Relaxed structures from a DFT study of a free-standing (011) film of 6 cation layers cut from polar orthorhombic (Pca21) Hf0.5Zr0.5O2; polar axis c, Hf and Zr in alternate planes, with 1 × (OH⁻ added on the positive face and H⁺ added on the negative face) per 37 Å² cell

They can include metastable forms, forms that only their symmetry keeps from distorting, and reference structures, such as a clean host or a free molecule. Many lattices were held, and may come from another functional. Learned potentials proposed many of the starting structures, and made any amorphous part.

A film (2 H, 6 Hf, 25 O and 6 Zr atoms), relaxed in r2SCAN+rVV10:
39
Lattice="5.2481 0 0 0.0182 7.1418 0 0 0 26.2" pbc="T T F"
H 2.326 4.351 6.988
O 2.642 4.993 7.622
O 3.813 7.107 9.409
O 1.249 0.051 9.48
Zr 2.478 5.497 9.49
O 4.262 2.646 9.94
O 1.681 3.468 9.865
Hf 2.566 1.601 10.013
Zr 5.094 7.019 11.021
O 3.906 5.16 11.062
Hf 0.139 3.586 11.246
O 1.291 5.487 11.379
O 3.378 0.895 11.745
O 0.955 1.61 11.658
O 3.963 3.359 12.907
Hf 2.803 5.258 12.977
O 1.333 3.673 13.188
Zr 2.422 1.828 13.273
O 4.601 6.258 13.283
O 1.918 6.906 13.797
O 3.874 1.527 14.737
Zr 5.041 3.507 14.768
Hf 0.181 7.039 14.921
O 1.207 1.851 15.043
O 3.249 4.611 15.045
O 0.658 5.108 15.638
O 4.035 6.927 16.548
Hf 2.779 1.596 16.557
O 1.38 0.038 16.819
O 4.492 2.827 16.769
Zr 2.533 5.297 16.91
O 1.911 3.284 17.312
Zr 5.162 6.944 18.318
Hf 0.201 3.482 18.351
O 3.977 5.045 18.387
O 3.21 0.941 18.554
O 1.176 5.358 18.655
O 0.465 1.634 19.14
H 2.544 1.187 19.212

A film (2 H, 6 Hf, 25 O and 6 Zr atoms), relaxed in r2SCAN+rVV10:
39
Lattice="5.2481 0 0 0.0182 7.1418 0 0 0 26.3" pbc="T T F"
H 2.32 4.354 7
O 2.633 4.997 7.634
O 3.808 7.112 9.422
O 1.246 0.061 9.49
Zr 2.474 5.506 9.5
O 1.685 3.473 9.878
Hf 2.563 1.604 10.034
O 4.266 2.638 9.954
Zr 5.092 7.029 11.031
O 3.907 5.163 11.07
Hf 0.14 3.588 11.253
O 1.288 5.496 11.388
O 0.955 1.614 11.676
O 3.371 0.893 11.766
O 3.963 3.354 12.907
Hf 2.799 5.264 12.976
O 1.331 3.682 13.19
Zr 2.422 1.832 13.305
O 4.597 6.267 13.295
O 1.919 6.905 13.813
O 3.869 1.544 14.78
Zr 5.035 3.505 14.755
Hf 0.179 7.069 14.918
O 1.182 1.85 15.039
O 3.221 4.586 15.027
O 0.651 5.131 15.634
O 3.969 6.844 16.485
Hf 2.818 1.589 16.654
O 4.478 2.918 16.759
O 1.336 0.07 16.896
Zr 2.45 5.27 16.855
O 1.846 3.271 17.317
Zr 5.001 6.893 18.278
Hf 0.144 3.524 18.371
O 3.904 5.069 18.406
O 3.456 1.106 18.54
O 1.113 5.297 18.647
H 1.661 1.529 19.3
O 0.686 1.649 19.258

A film (2 H, 6 Hf, 25 O and 6 Zr atoms), relaxed in r2SCAN+rVV10:
39
Lattice="5.2481 0 0 0.0182 7.1418 0 0 0 26.4" pbc="T T F"
H 3.095 5.334 6.977
O 2.692 4.95 7.756
O 3.799 7.112 9.528
O 1.242 0.052 9.605
Zr 2.473 5.498 9.617
O 1.676 3.487 10.004
Hf 2.551 1.612 10.14
O 4.254 2.641 10.077
Zr 5.078 7.034 11.148
O 3.884 5.171 11.189
Hf 0.125 3.596 11.377
O 1.257 5.504 11.524
O 0.937 1.618 11.788
O 3.35 0.895 11.875
O 3.944 3.358 13.025
Hf 2.775 5.269 13.098
O 1.312 3.68 13.309
Zr 2.402 1.832 13.419
O 4.571 6.276 13.416
O 1.897 6.91 13.934
O 3.847 1.548 14.898
Zr 5.013 3.507 14.874
Hf 0.155 7.074 15.038
O 3.198 4.589 15.146
O 1.161 1.854 15.157
O 0.627 5.134 15.752
O 3.944 6.847 16.603
Hf 2.793 1.593 16.771
O 4.454 2.92 16.877
O 1.309 0.074 17.017
Zr 2.422 5.273 16.973
O 1.82 3.273 17.436
Zr 4.973 6.895 18.398
Hf 0.118 3.525 18.491
O 3.878 5.071 18.523
O 3.431 1.11 18.657
O 1.087 5.3 18.766
H 1.634 1.533 19.423
O 0.659 1.652 19.38
